Relaxed structures: CN

In CN, a fraction x of the C atoms was replaced by Si. Every composition used one cell of 8 atoms with 4 of these sites, and the atoms and the lattice relaxed.

CN (Pnnm), relaxed in HSE06 (VASP):
{"group": "Pnnm", "cell": {"a": 3.916, "b": 5.262, "c": 2.36}, "sites": [["C", "4g", 0.0476, 0.1462, 0], ["N", "4g", 0.2413, 0.193, 0.5]]}

CN (Pnnm), relaxed in PBEsol (Quantum ESPRESSO):
{"group": "Pnnm", "cell": {"a": 3.932, "b": 5.282, "c": 2.364}, "sites": [["C", "4g", 0.0486, 0.1463, 0], ["N", "4g", 0.2424, 0.192, 0.5]]}

SiC3N4 (Pm), relaxed in HSE06 (VASP):
{"group": "Pm", "cell": {"a": 4.118, "b": 2.479, "c": 5.773, "beta": 90.34}, "sites": [["C", "1a", 0.0581, 0, 0.822], ["C", "1b", 0.4581, 0.5, 0.3764], ["C", "1b", 0.556, 0.5, 0.6399], ["N", "1a", 0.2716, 0, 0.34], ["N", "1a", 0.7412, 0, 0.6845], ["N", "1b", 0.2451, 0.5, 0.7772], ["N", "1b", 0.7147, 0.5, 0.2124], ["Si", "1a", 0.9553, 0, 0.1476]]}

SiC3N4 (Pm), relaxed in PBEsol (Quantum ESPRESSO):
{"group": "Pm", "cell": {"a": 4.126, "b": 2.479, "c": 5.815, "beta": 90.32}, "sites": [["C", "1a", 0.0598, 0, 0.821], ["C", "1b", 0.4573, 0.5, 0.3771], ["C", "1b", 0.5584, 0.5, 0.6396], ["N", "1a", 0.2688, 0, 0.344], ["N", "1a", 0.7429, 0, 0.684], ["N", "1b", 0.2463, 0.5, 0.7771], ["N", "1b", 0.7104, 0.5, 0.211], ["Si", "1a", 0.9562, 0, 0.1463]]}

SiCN2 (Pmn21), relaxed in HSE06 (VASP):
{"group": "Pmn2_1", "cell": {"a": 2.621, "b": 4.415, "c": 6.118}, "sites": [["C", "2a", 0, 0.7132, 0.8429], ["N", "2a", 0, 0.4606, 0.2969], ["N", "2a", 0, 0.9859, 0.71], ["Si", "2a", 0, 0.7952, 0.1502]]}

SiCN2 (Pmn21), relaxed in PBEsol (Quantum ESPRESSO):
{"group": "Pmn2_1", "cell": {"a": 2.619, "b": 4.437, "c": 6.153}, "sites": [["C", "2a", 0, 0.7127, 0.8425], ["N", "2a", 0, 0.4615, 0.2987], ["N", "2a", 0, 0.9831, 0.7095], ["Si", "2a", 0, 0.7948, 0.1493]]}

Si3CN4 (Pm), relaxed in HSE06 (VASP):
{"group": "Pm", "cell": {"a": 4.547, "b": 2.765, "c": 6.702, "beta": 91.12}, "sites": [["C", "1b", 0.4592, 0.5, 0.3499], ["N", "1a", 0.2864, 0, 0.3048], ["N", "1a", 0.7439, 0, 0.6795], ["N", "1b", 0.2455, 0.5, 0.779], ["N", "1b", 0.7332, 0.5, 0.2392], ["Si", "1a", 0.0478, 0, 0.8378], ["Si", "1a", 0.9402, 0, 0.1815], ["Si", "1b", 0.5437, 0.5, 0.6282]]}

Si3CN4 (Pm), relaxed in PBEsol (Quantum ESPRESSO):
{"group": "Pm", "cell": {"a": 4.564, "b": 2.77, "c": 6.727, "beta": 91.23}, "sites": [["C", "1b", 0.458, 0.5, 0.3494], ["N", "1a", 0.2848, 0, 0.3061], ["N", "1a", 0.7473, 0, 0.6772], ["N", "1b", 0.2491, 0.5, 0.7818], ["N", "1b", 0.7293, 0.5, 0.2384], ["Si", "1a", 0.0484, 0, 0.8389], ["Si", "1a", 0.9391, 0, 0.1808], ["Si", "1b", 0.544, 0.5, 0.6274]]}

SiN (Pnnm), relaxed in HSE06 (VASP):
{"group": "Pnnm", "cell": {"a": 4.785, "b": 7.215, "c": 2.88}, "sites": [["N", "4g", 0.2157, 0.2248, 0.5], ["Si", "4g", 0.0372, 0.1615, 0]]}

SiN (Pnnm), relaxed in PBEsol (Quantum ESPRESSO):
{"group": "Pnnm", "cell": {"a": 4.808, "b": 7.235, "c": 2.888}, "sites": [["N", "4g", 0.2192, 0.2235, 0.5], ["Si", "4g", 0.0392, 0.1607, 0]]}
